Relaxed structures from a DFT study of N at the coincidence interface of Mo(110) with β-Si3N4(0001)

They can include metastable forms and reference structures, such as a clean host or a free molecule. Learned potentials proposed many of the starting structures, and made any amorphous part.

A periodic cell (Mo90N65Si48), relaxed in r2SCAN with the first 43 atoms held:
203
Lattice="0 7.7175 0 -13.6428 0 0 -1.589 -1.1952 25.0863" pbc="T T T"
Mo -8.42 0.877 0.298
Mo -11.044 1.123 0.42
Mo -5.679 1.087 0.377
Mo -12.134 3.573 0.398
Mo -6.43 3.648 0.365
Mo -1.152 3.65 0.389
Mo -9.145 3.692 0.401
Mo -12.894 6.326 0.419
Mo -1.97 6.362 0.403
Mo -0.095 1.065 0.539
Mo -3.803 3.901 0.468
Mo -4.747 6.328 0.488
Mo -2.956 1.171 0.599
Mo -10.226 6.048 0.669
Mo -7.429 6.262 0.733
N -11.529 1.501 22.033
N -2.222 1.028 22.066
N -6.637 1.457 22.091
Si -14.833 2.458 22.116
N -9.056 4.964 22.099
N -4.761 5.199 22.065
N -13.46 5.405 22.12
Si -10.848 -0.092 22.189
Si -8.401 1.648 22.213
Si -4.013 3.615 22.18
N -2.261 3.849 22.215
Si -1.586 5.47 22.223
Si -7.99 6.339 22.232
N -9.079 0.025 22.329
N -4.514 -0.034 23.431
Si -12.052 2.371 23.426
N -13.751 2.521 23.428
Si -2.784 0.249 23.51
Si -5.623 1.343 23.496
Si -12.49 5.491 23.542
Si -5.175 6.053 23.508
N -11.491 -0.788 23.635
N -8.998 2.539 23.582
N -4.45 2.666 23.573
N -11.335 4.028 23.596
Si -9.538 4.213 23.588
N -6.906 6.341 23.62
N -2.11 6.243 23.74
Mo -10.166 2.346 2.571
Mo -7.423 2.388 2.595
Mo -0.184 4.967 2.591
Mo -11.995 7.505 2.635
Mo -6.511 -0.116 2.715
Mo -12.918 2.382 2.691
Mo -4.717 2.429 2.667
Mo -1.989 2.439 2.651
Mo -11.093 4.898 2.674
Mo -8.322 4.913 2.736
Mo -5.608 4.956 2.714
Mo -2.899 5.003 2.672
Mo -9.26 7.535 2.676
Mo -3.825 7.547 2.673
Mo -1.088 7.527 2.664
Mo -13.835 1.099 4.869
Mo -11.094 1.078 4.878
Mo -8.37 1.089 4.87
Mo -5.629 1.104 4.882
Mo -2.911 1.105 4.898
Mo -12.016 3.645 4.869
Mo -9.273 3.641 4.874
Mo -6.534 3.656 4.899
Mo -3.811 3.68 4.898
Mo -1.097 3.685 4.891
Mo -12.917 6.232 4.87
Mo -10.19 6.229 4.881
Mo -7.453 6.236 4.907
Mo -4.732 6.24 4.908
Mo -2.001 6.248 4.893
Mo -12.029 -0.202 7.083
Mo -9.276 -0.207 7.092
Mo -6.546 -0.204 7.135
Mo -3.823 -0.191 7.128
Mo -1.118 -0.193 7.112
Mo -12.935 2.373 7.095
Mo -10.187 2.355 7.073
Mo -7.454 2.37 7.102
Mo -4.732 2.383 7.12
Mo -2.032 2.392 7.11
Mo -13.847 4.941 7.109
Mo -11.112 4.93 7.084
Mo -8.373 4.93 7.095
Mo -5.629 4.952 7.137
Mo -2.924 4.965 7.144
Mo -5.669 1.032 9.307
Mo -13.913 1.146 9.302
Mo -11.102 1.067 9.3
Mo -8.369 1.066 9.321
Mo -12 3.593 9.294
Mo -9.274 3.621 9.29
Mo -6.568 3.669 9.3
Mo -12.946 6.224 9.282
Mo -10.189 6.179 9.267
Mo -7.473 6.195 9.345
Mo -2.955 1.075 9.365
Mo -3.836 3.671 9.397
Mo -1.134 3.675 9.357
Mo -4.772 6.221 9.431
Mo -2.061 6.252 9.391
Mo -9.253 -0.273 11.419
Mo -12.196 -0.101 11.358
Mo -4.814 2.394 11.408
Mo -11.061 4.846 11.417
Mo -13.695 4.934 11.415
Mo -1.107 -0.181 11.525
Mo -12.961 2.359 11.535
Mo -7.484 2.371 11.459
Mo -6.522 -0.125 11.626
Mo -10.258 2.3 11.579
Mo -8.351 4.786 11.601
Mo -5.703 5.047 11.646
Mo -2.119 2.281 11.722
Mo -2.896 4.992 11.662
Mo -3.823 -0.078 11.765
N -10.981 6.514 12.447
N -2.355 0.683 13.124
N -11.479 1.397 13.435
N -6.716 1.35 13.428
N -2.333 3.654 13.37
Si -4.08 3.525 13.509
N -4.643 5.189 13.5
Si -1.292 6.113 13.462
Si -8.453 1.616 13.592
Si -14.268 3.363 13.581
N -8.866 4.93 13.589
Si -7.896 6.361 13.597
N -9.074 -0.017 13.698
Si -10.798 -0.189 13.766
N -13.607 5.017 13.767
N -4.549 0.024 14.722
Si -2.798 0.262 14.801
Si -5.657 1.404 14.838
N -11.29 3.887 14.836
Si -11.983 2.262 14.883
Si -9.526 4.088 14.919
Si -5.195 6.108 14.876
N -13.73 2.495 14.981
N -8.87 2.476 15.027
N -4.579 2.777 14.985
Si -12.389 5.233 15.014
N -6.933 6.323 15.038
N -1.992 6.444 14.989
N -11.424 6.692 15.109
N -2.282 1.092 16.278
N -6.595 1.436 16.346
Si -1.186 2.469 16.329
N -2.239 3.887 16.286
N -9.07 0.001 16.436
N -11.548 1.431 16.372
Si -8.349 1.614 16.432
Si -4.006 3.675 16.365
N -9.065 4.913 16.398
N -13.398 5.302 16.442
N -4.725 5.285 16.355
Si -1.516 5.494 16.375
Si -7.995 6.311 16.429
Si -10.832 -0.172 16.496
N -4.536 0.022 17.738
Si -2.778 0.22 17.74
Si -5.588 1.439 17.775
Si -12.087 2.29 17.786
N -13.858 2.422 17.788
N -4.524 2.846 17.808
N -11.363 3.897 17.808
Si -9.595 4.077 17.828
Si -5.25 6.126 17.793
N -2.021 6.342 17.813
N -8.839 2.483 17.857
Si -12.415 5.308 17.87
N -7.015 6.294 17.866
N -11.354 6.717 17.912
N -2.269 1.036 19.202
N -11.585 1.452 19.229
N -6.582 1.468 19.227
Si -14.857 2.452 19.221
N -2.258 3.872 19.241
N -4.774 5.268 19.233
Si -10.826 -0.139 19.322
N -9.067 0.031 19.336
Si -8.345 1.64 19.297
Si -4.016 3.675 19.258
N -9.084 4.918 19.265
N -13.423 5.347 19.288
Si -1.551 5.486 19.276
Si -8.018 6.325 19.306
Si -2.792 0.194 20.645
Si -12.097 2.329 20.634
N -13.861 2.454 20.646
N -4.553 0.006 20.677
Si -5.599 1.429 20.666
N -8.854 2.488 20.731
N -4.514 2.814 20.692
N -11.376 3.937 20.72
Si -9.598 4.091 20.707
Si -12.424 5.354 20.713
Si -5.27 6.109 20.674
N -7.027 6.315 20.741
N -2.067 6.308 20.729
N -11.355 -0.963 20.758

A periodic cell (Mo90N65Si48), relaxed in r2SCAN with the first 43 atoms held:
203
Lattice="0 7.7175 0 -13.6428 0 0 -1.589 -1.1952 25.0863" pbc="T T T"
Mo -8.42 0.877 0.298
Mo -11.044 1.123 0.42
Mo -5.679 1.087 0.377
Mo -12.134 3.573 0.398
Mo -6.43 3.648 0.365
Mo -1.152 3.65 0.389
Mo -9.145 3.692 0.401
Mo -12.894 6.326 0.419
Mo -1.97 6.362 0.403
Mo -0.095 1.065 0.539
Mo -3.803 3.901 0.468
Mo -4.747 6.328 0.488
Mo -2.956 1.171 0.599
Mo -10.226 6.048 0.669
Mo -7.429 6.262 0.733
N -11.529 1.501 22.033
N -2.222 1.028 22.066
N -6.637 1.457 22.091
Si -14.833 2.458 22.116
N -9.056 4.964 22.099
N -4.761 5.199 22.065
N -13.46 5.405 22.12
Si -10.848 -0.092 22.189
Si -8.401 1.648 22.213
Si -4.013 3.615 22.18
N -2.261 3.849 22.215
Si -1.586 5.47 22.223
Si -7.99 6.339 22.232
N -9.079 0.025 22.329
N -4.514 -0.034 23.431
Si -12.052 2.371 23.426
N -13.751 2.521 23.428
Si -2.784 0.249 23.51
Si -5.623 1.343 23.496
Si -12.49 5.491 23.542
Si -5.175 6.053 23.508
N -11.491 -0.788 23.635
N -8.998 2.539 23.582
N -4.45 2.666 23.573
N -11.335 4.028 23.596
Si -9.538 4.213 23.588
N -6.906 6.341 23.62
N -2.11 6.243 23.74
Mo -10.158 2.359 2.577
Mo -7.412 2.403 2.597
Mo -0.172 4.977 2.605
Mo -11.984 7.517 2.643
Mo -6.504 -0.103 2.716
Mo -12.906 2.397 2.695
Mo -4.705 2.442 2.67
Mo -1.974 2.448 2.656
Mo -11.082 4.914 2.683
Mo -8.317 4.929 2.744
Mo -5.596 4.971 2.721
Mo -2.884 5.015 2.673
Mo -1.072 7.54 2.67
Mo -9.251 7.551 2.68
Mo -3.811 7.559 2.679
Mo -13.805 1.123 4.888
Mo -11.073 1.109 4.893
Mo -8.36 1.117 4.882
Mo -5.611 1.131 4.882
Mo -2.884 1.128 4.902
Mo -11.995 3.671 4.895
Mo -9.254 3.67 4.886
Mo -6.521 3.685 4.903
Mo -3.781 3.702 4.908
Mo -1.069 3.709 4.902
Mo -12.893 6.26 4.889
Mo -10.178 6.256 4.901
Mo -7.437 6.264 4.915
Mo -4.708 6.262 4.909
Mo -1.973 6.271 4.907
Mo -11.993 -0.163 7.122
Mo -9.252 -0.165 7.112
Mo -6.521 -0.164 7.135
Mo -3.79 -0.155 7.129
Mo -1.069 -0.152 7.124
Mo -12.893 2.422 7.118
Mo -10.173 2.404 7.111
Mo -7.427 2.413 7.109
Mo -4.699 2.427 7.106
Mo -1.977 2.424 7.133
Mo -13.802 4.981 7.144
Mo -11.08 4.974 7.122
Mo -8.356 4.978 7.114
Mo -5.599 4.989 7.133
Mo -2.881 5.003 7.147
Mo -11.062 1.146 9.314
Mo -8.335 1.127 9.318
Mo -5.635 1.07 9.304
Mo -2.933 1.132 9.317
Mo -9.242 3.688 9.324
Mo -6.536 3.711 9.286
Mo -7.424 6.245 9.342
Mo -12.881 6.279 9.323
Mo -13.818 1.177 9.375
Mo -11.962 3.687 9.394
Mo -3.788 3.725 9.379
Mo -1.076 3.72 9.4
Mo -10.165 6.243 9.353
Mo -4.726 6.261 9.432
Mo -2.005 6.283 9.405
Mo -9.187 -0.159 11.4
Mo -4.774 2.451 11.351
Mo -12.044 -0.198 11.532
Mo -1.206 -0.063 11.451
Mo -7.412 2.42 11.491
Mo -6.493 -0.083 11.623
Mo -10.199 2.322 11.585
Mo -12.879 2.394 11.567
Mo -8.311 4.836 11.551
Mo -13.546 5.006 11.553
Mo -10.915 4.983 11.606
Mo -2.095 2.356 11.685
Mo -5.659 5.052 11.651
Mo -2.847 5.061 11.705
Mo -3.85 -0.008 11.765
N -13.55 6.955 12.734
N -2.41 0.723 13.123
N -6.782 1.315 13.447
N -11.513 1.424 13.359
N -2.382 3.636 13.357
Si -4.125 3.509 13.497
N -9.154 4.968 13.519
N -4.651 5.187 13.499
Si -1.232 6.076 13.505
Si -10.882 -0.299 13.593
Si -8.515 1.581 13.581
Si -14.34 3.255 13.616
Si -8.015 6.309 13.574
N -9.154 -0.055 13.661
N -13.68 4.843 13.856
N -4.594 0.003 14.711
Si -2.831 0.255 14.79
Si -5.699 1.388 14.835
Si -12.036 2.195 14.864
N -11.352 3.818 14.871
Si -9.608 4.053 14.907
Si -5.244 6.087 14.861
N -13.788 2.365 14.985
N -8.901 2.46 15.013
N -4.624 2.765 14.975
Si -12.429 5.171 15.026
N -7.005 6.241 14.986
N -1.975 6.464 14.993
N -11.443 6.627 15.027
N -2.346 1.083 16.287
N -11.578 1.376 16.349
N -6.625 1.41 16.346
Si -1.225 2.433 16.339
N -2.263 3.873 16.276
N -4.76 5.273 16.342
Si -10.853 -0.224 16.429
N -9.094 -0.029 16.401
Si -8.381 1.589 16.419
Si -4.034 3.661 16.354
N -9.108 4.882 16.377
Si -1.535 5.485 16.375
Si -8.034 6.275 16.409
N -13.42 5.279 16.46
N -4.567 0.006 17.741
Si -2.811 0.205 17.744
Si -5.612 1.426 17.772
Si -12.106 2.251 17.766
N -13.879 2.394 17.784
N -8.861 2.458 17.848
N -4.548 2.837 17.803
N -11.385 3.862 17.806
Si -9.619 4.051 17.82
Si -5.277 6.11 17.784
N -7.042 6.267 17.843
N -2.045 6.33 17.816
Si -12.427 5.283 17.872
N -11.36 6.687 17.88
N -2.288 1.027 19.202
N -11.601 1.429 19.217
N -6.596 1.458 19.228
Si -1.227 2.439 19.221
N -2.27 3.862 19.238
N -4.791 5.258 19.226
Si -10.836 -0.16 19.297
N -9.078 0.016 19.323
Si -8.359 1.625 19.293
Si -4.03 3.666 19.252
N -9.097 4.9 19.254
N -13.432 5.338 19.292
Si -1.562 5.477 19.276
Si -8.033 6.309 19.294
Si -2.799 0.189 20.648
Si -12.101 2.318 20.625
N -13.867 2.445 20.643
N -4.56 0.001 20.678
Si -5.605 1.425 20.664
N -8.861 2.479 20.728
N -4.521 2.811 20.692
N -11.381 3.928 20.717
Si -9.604 4.084 20.705
Si -12.427 5.348 20.712
Si -5.278 6.102 20.669
N -7.036 6.307 20.731
N -2.074 6.303 20.73
N -11.356 -0.969 20.751

A periodic cell (Mo89N65Si48), relaxed in r2SCAN with the first 43 atoms held:
202
Lattice="0 7.7175 0 -13.6428 0 0 -1.589 -1.1952 25.0863" pbc="T T T"
Mo -8.42 0.877 0.298
Mo -11.044 1.123 0.42
Mo -5.679 1.087 0.377
Mo -12.134 3.573 0.398
Mo -6.43 3.648 0.365
Mo -1.152 3.65 0.389
Mo -9.145 3.692 0.401
Mo -12.894 6.326 0.419
Mo -1.97 6.362 0.403
Mo -0.095 1.065 0.539
Mo -3.803 3.901 0.468
Mo -4.747 6.328 0.488
Mo -2.956 1.171 0.599
Mo -10.226 6.048 0.669
Mo -7.429 6.262 0.733
N -11.529 1.501 22.033
N -2.222 1.028 22.066
N -6.637 1.457 22.091
Si -14.833 2.458 22.116
N -9.056 4.964 22.099
N -4.761 5.199 22.065
N -13.46 5.405 22.12
Si -10.848 -0.092 22.189
Si -8.401 1.648 22.213
Si -4.013 3.615 22.18
N -2.261 3.849 22.215
Si -1.586 5.47 22.223
Si -7.99 6.339 22.232
N -9.079 0.025 22.329
N -4.514 -0.034 23.431
Si -12.052 2.371 23.426
N -13.751 2.521 23.428
Si -2.784 0.249 23.51
Si -5.623 1.343 23.496
Si -12.49 5.491 23.542
Si -5.175 6.053 23.508
N -11.491 -0.788 23.635
N -8.998 2.539 23.582
N -4.45 2.666 23.573
N -11.335 4.028 23.596
Si -9.538 4.213 23.588
N -6.906 6.341 23.62
N -2.11 6.243 23.74
Mo -10.157 2.353 2.582
Mo -7.412 2.397 2.606
Mo -0.175 4.972 2.607
Mo -11.987 7.513 2.649
Mo -6.503 -0.111 2.727
Mo -12.91 2.391 2.706
Mo -4.706 2.434 2.684
Mo -1.978 2.443 2.666
Mo -11.083 4.906 2.688
Mo -5.596 4.962 2.732
Mo -2.888 5.007 2.686
Mo -9.252 7.543 2.689
Mo -1.077 7.534 2.678
Mo -3.813 7.552 2.684
Mo -8.313 4.921 2.75
Mo -13.82 1.113 4.905
Mo -11.081 1.092 4.904
Mo -8.358 1.1 4.895
Mo -5.611 1.112 4.902
Mo -2.892 1.111 4.922
Mo -12.001 3.658 4.901
Mo -9.259 3.655 4.899
Mo -6.518 3.664 4.921
Mo -3.788 3.684 4.929
Mo -1.083 3.693 4.925
Mo -12.903 6.243 4.896
Mo -10.179 6.243 4.903
Mo -7.436 6.243 4.933
Mo -4.715 6.245 4.933
Mo -1.982 6.259 4.917
Mo -11.998 -0.18 7.124
Mo -9.256 -0.182 7.124
Mo -1.089 -0.172 7.146
Mo -12.914 2.394 7.14
Mo -10.174 2.387 7.113
Mo -7.426 2.387 7.124
Mo -11.096 4.957 7.128
Mo -8.355 4.961 7.13
Mo -6.52 -0.182 7.152
Mo -3.798 -0.183 7.156
Mo -4.697 2.398 7.157
Mo -2.011 2.411 7.173
Mo -13.817 4.963 7.163
Mo -5.59 4.957 7.174
Mo -2.904 4.963 7.177
Mo -11.087 1.122 9.339
Mo -8.339 1.109 9.324
Mo -6.553 3.639 9.31
Mo -9.266 3.679 9.33
Mo -7.423 6.235 9.349
Mo -12.896 6.263 9.349
Mo -5.611 1.062 9.401
Mo -2.934 1.061 9.394
Mo -13.84 1.157 9.357
Mo -11.963 3.653 9.393
Mo -1.106 3.706 9.414
Mo -10.179 6.225 9.361
Mo -4.733 6.207 9.43
Mo -2.011 6.244 9.415
Mo -3.851 3.6 9.601
Mo -9.161 -0.164 11.404
Mo -12.023 -0.115 11.489
Mo -7.395 2.402 11.452
Mo -8.293 4.828 11.549
Mo -13.596 4.985 11.482
Mo -6.502 -0.102 11.603
Mo -1.071 -0.094 11.573
Mo -10.13 2.347 11.597
Mo -12.902 2.372 11.596
Mo -10.952 5.044 11.603
Mo -5.686 5.036 11.595
Mo -3.749 -0.105 11.669
Mo -2.107 2.328 11.686
N -4.138 3.432 11.731
Mo -2.828 5.117 11.72
N -2.48 0.754 13.096
N -11.545 1.413 13.336
N -6.757 1.372 13.392
N -2.284 3.682 13.36
Si -4.005 3.622 13.482
N -9.142 4.979 13.513
N -4.668 5.211 13.492
Si -1.205 6.201 13.495
Si -10.877 -0.301 13.573
Si -8.512 1.604 13.561
Si -14.239 3.368 13.566
Si -8.021 6.324 13.565
N -9.149 -0.033 13.667
N -13.603 5.028 13.79
N -4.614 0.02 14.729
Si -2.864 0.28 14.783
Si -5.7 1.411 14.797
Si -12.029 2.222 14.848
N -4.582 2.776 14.867
N -11.341 3.844 14.853
Si -9.597 4.07 14.9
Si -5.259 6.105 14.855
N -13.766 2.474 14.969
N -8.888 2.479 15.003
Si -12.401 5.216 15.024
N -7.012 6.267 14.976
N -2.008 6.479 14.982
N -11.422 6.659 15.03
N -2.336 1.106 16.268
N -11.579 1.401 16.335
N -6.611 1.45 16.318
Si -1.22 2.468 16.314
Si -4.034 3.669 16.315
N -2.269 3.897 16.258
N -4.775 5.272 16.325
Si -10.841 -0.192 16.429
N -9.084 -0.002 16.404
Si -8.371 1.614 16.409
N -9.105 4.9 16.373
N -13.42 5.305 16.443
Si -1.539 5.507 16.362
Si -8.035 6.296 16.404
N -4.561 0.012 17.728
Si -2.804 0.221 17.733
Si -5.607 1.432 17.754
Si -12.108 2.271 17.758
N -13.882 2.412 17.769
N -8.855 2.476 17.842
N -4.541 2.842 17.767
N -11.385 3.882 17.796
Si -9.618 4.068 17.815
Si -5.276 6.115 17.776
N -7.04 6.284 17.837
N -2.042 6.344 17.807
Si -12.428 5.304 17.862
N -11.358 6.708 17.872
N -2.287 1.035 19.195
N -11.602 1.443 19.209
N -6.591 1.466 19.213
Si -1.225 2.448 19.212
Si -4.028 3.669 19.233
N -2.269 3.87 19.224
N -4.792 5.26 19.216
Si -10.837 -0.148 19.294
N -9.077 0.027 19.319
Si -8.356 1.636 19.286
N -9.096 4.911 19.252
N -13.431 5.349 19.285
Si -1.561 5.486 19.269
Si -8.032 6.319 19.292
Si -2.798 0.193 20.644
Si -12.101 2.322 20.624
N -13.868 2.45 20.638
N -11.357 -0.962 20.746
N -4.56 0.002 20.671
Si -5.605 1.428 20.658
N -8.858 2.484 20.725
N -4.519 2.815 20.679
N -11.381 3.933 20.713
Si -9.602 4.089 20.703
Si -12.427 5.354 20.709
Si -5.276 6.102 20.666
N -7.035 6.31 20.729
N -2.073 6.306 20.726

A slab (Mo90N65Si48), relaxed in r2SCAN with the first 43 atoms held:
203
Lattice="0 7.7175 0 -13.6428 0 0 0 0 36.51" pbc="T T F"
N -2.222 1.028 15.489
N -11.529 1.501 15.456
N -6.637 1.457 15.515
Si -1.19 2.458 15.539
N -9.056 4.964 15.523
N -4.761 5.199 15.489
N -13.46 5.405 15.544
Si -8.401 1.648 15.637
Si -4.013 3.615 15.604
N -2.261 3.849 15.639
Si -1.586 5.47 15.646
Si -10.848 7.625 15.613
Si -7.99 6.339 15.655
N -9.079 0.025 15.752
Si -12.052 2.371 16.849
Si -2.784 0.249 16.934
Si -5.623 1.343 16.92
N -0.108 2.521 16.851
Si -5.175 6.053 16.932
N -4.514 7.683 16.855
N -8.998 2.539 17.006
N -4.45 2.666 16.996
N -11.335 4.028 17.02
Si -9.538 4.213 17.011
Si -12.49 5.491 16.966
N -6.906 6.341 17.044
N -11.491 6.929 17.059
N -2.11 6.243 17.164
Mo -10.009 7.399 18.808
Mo -0.08 2.378 18.908
Mo -10.734 2.497 18.911
Mo -8.019 2.453 18.875
Mo -2.741 2.455 18.899
Mo -0.84 5.131 18.929
Mo -3.559 5.167 18.913
Mo -12.633 7.645 18.93
Mo -7.268 7.608 18.887
Mo -5.392 2.706 18.978
Mo -6.336 5.132 18.998
Mo -1.684 7.586 19.049
Mo -4.545 7.692 19.109
Mo -11.815 4.852 19.179
Mo -9.018 5.067 19.243
N -2.361 4.243 6.618
N -9.099 0.045 6.715
N -2.052 7.691 6.694
N -11.546 1.459 6.889
N -6.644 1.483 6.898
N -9.164 4.96 6.914
N -4.966 5.294 6.873
Si -10.79 0.072 7.144
Si -8.222 1.503 7.146
Si -3.99 4.044 7.108
N -0.077 5.206 7.148
Si -1.654 6.111 7.054
Si -8.285 6.278 7.158
Si -0.916 3.73 7.286
Si -2.847 0.058 8.229
Si -5.604 1.476 8.223
Si -12.089 2.287 8.24
N -4.614 0.046 8.262
N -0.238 2.561 8.293
N -4.425 2.841 8.275
N -11.419 3.913 8.267
Si -9.649 4.096 8.27
Si -5.342 6.153 8.251
N -8.939 2.463 8.366
Si -12.457 5.312 8.376
N -7.114 6.391 8.387
N -11.381 6.716 8.353
N -2.302 6.177 8.647
N -2.278 0.975 9.692
Si -1.26 2.368 9.748
N -9.127 0.043 9.771
N -11.673 1.441 9.754
N -6.59 1.53 9.759
Si -8.352 1.66 9.827
Si -4.05 3.688 9.781
N -2.256 3.807 9.758
N -9.134 4.897 9.792
N -4.886 5.248 9.762
Si -8.088 6.315 9.846
Si -10.895 7.585 9.835
N -13.421 5.364 9.855
Si -1.564 5.424 9.925
N -4.573 0 11.193
Si -2.81 0.173 11.172
Si -5.605 1.431 11.192
Si -12.132 2.291 11.193
N -0.252 2.405 11.186
N -4.526 2.828 11.218
N -11.4 3.894 11.236
Si -9.639 4.079 11.237
Si -5.306 6.112 11.201
N -8.872 2.487 11.26
Si -12.433 5.318 11.275
N -7.078 6.315 11.261
N -2.062 6.298 11.331
N -11.371 6.731 11.269
N -2.287 1.02 12.624
N -11.608 1.452 12.633
N -6.599 1.47 12.648
Si -1.237 2.435 12.639
N -4.821 5.249 12.647
N -9.09 0.037 12.728
Si -8.36 1.644 12.706
Si -4.034 3.667 12.674
N -2.272 3.858 12.688
N -9.11 4.918 12.678
N -13.426 5.346 12.713
Si -8.049 6.328 12.721
Si -10.847 7.582 12.708
Si -1.558 5.467 12.753
N -4.565 -0.001 14.107
Si -2.805 0.192 14.073
Si -5.609 1.425 14.085
Si -12.104 2.325 14.05
N -0.225 2.447 14.06
N -8.861 2.486 14.148
N -4.523 2.809 14.115
N -11.38 3.932 14.148
Si -9.605 4.089 14.128
Si -12.422 5.352 14.134
Si -5.284 6.101 14.091
N -7.044 6.316 14.152
N -2.079 6.306 14.182
N -11.358 6.759 14.162
Mo -11.743 1.159 21.085
Mo -9.008 1.201 21.112
Mo -1.758 3.777 21.104
Mo -13.568 6.319 21.148
Mo -6.294 1.243 21.183
Mo -3.562 1.246 21.161
Mo -0.847 1.193 21.21
Mo -12.67 3.711 21.195
Mo -7.191 3.769 21.231
Mo -4.472 3.816 21.184
Mo -10.843 6.346 21.192
Mo -2.66 6.34 21.179
Mo -8.094 6.414 21.229
Mo -5.405 6.361 21.184
Mo -9.903 3.726 21.251
Mo -13.575 2.467 23.397
Mo -10.843 2.469 23.406
Mo -8.106 2.481 23.418
Mo -5.375 2.493 23.403
Mo -2.656 2.5 23.403
Mo -11.76 5.055 23.412
Mo -9.032 5.064 23.429
Mo -6.299 5.06 23.415
Mo -3.566 5.066 23.396
Mo -0.837 5.053 23.397
Mo -12.655 7.62 23.412
Mo -9.943 7.64 23.393
Mo -7.206 7.642 23.396
Mo -4.472 7.641 23.413
Mo -1.748 7.635 23.393
Mo -11.756 1.196 25.635
Mo -9.027 1.198 25.639
Mo -6.294 1.209 25.636
Mo -3.567 1.209 25.623
Mo -0.84 1.201 25.626
Mo -12.663 3.774 25.632
Mo -9.933 3.767 25.627
Mo -7.204 3.776 25.639
Mo -4.47 3.782 25.638
Mo -1.743 3.774 25.632
Mo -13.577 6.346 25.626
Mo -10.846 6.341 25.649
Mo -8.117 6.35 25.639
Mo -2.648 6.35 25.64
Mo -5.384 6.358 25.632
Mo -11.748 5.073 27.848
Mo -1.768 7.629 27.849
Mo -13.575 2.489 27.875
Mo -10.846 2.494 27.889
Mo -8.115 2.484 27.868
Mo -5.387 2.49 27.869
Mo -2.656 2.486 27.884
Mo -9.026 5.06 27.878
Mo -6.296 5.064 27.872
Mo -3.572 5.063 27.869
Mo -0.83 5.066 27.89
Mo -12.676 7.632 27.893
Mo -9.937 7.632 27.872
Mo -7.209 7.634 27.873
Mo -4.478 7.639 27.872
Mo -9.014 1.193 30.016
Mo -6.302 1.211 29.999
Mo -3.576 1.215 30.011
Mo -9.93 3.761 29.983
Mo -7.192 3.777 30.002
Mo -4.483 3.794 30.01
Mo -1.841 3.841 30.003
Mo -13.575 6.344 29.993
Mo -10.852 6.326 30.009
Mo -8.119 6.343 29.996
Mo -5.391 6.363 29.998
Mo -2.663 6.379 30.002
Mo -11.677 1.146 30.068
Mo -0.826 1.235 30.081
Mo -12.677 3.735 30.078
N -13.122 2.161 31.149
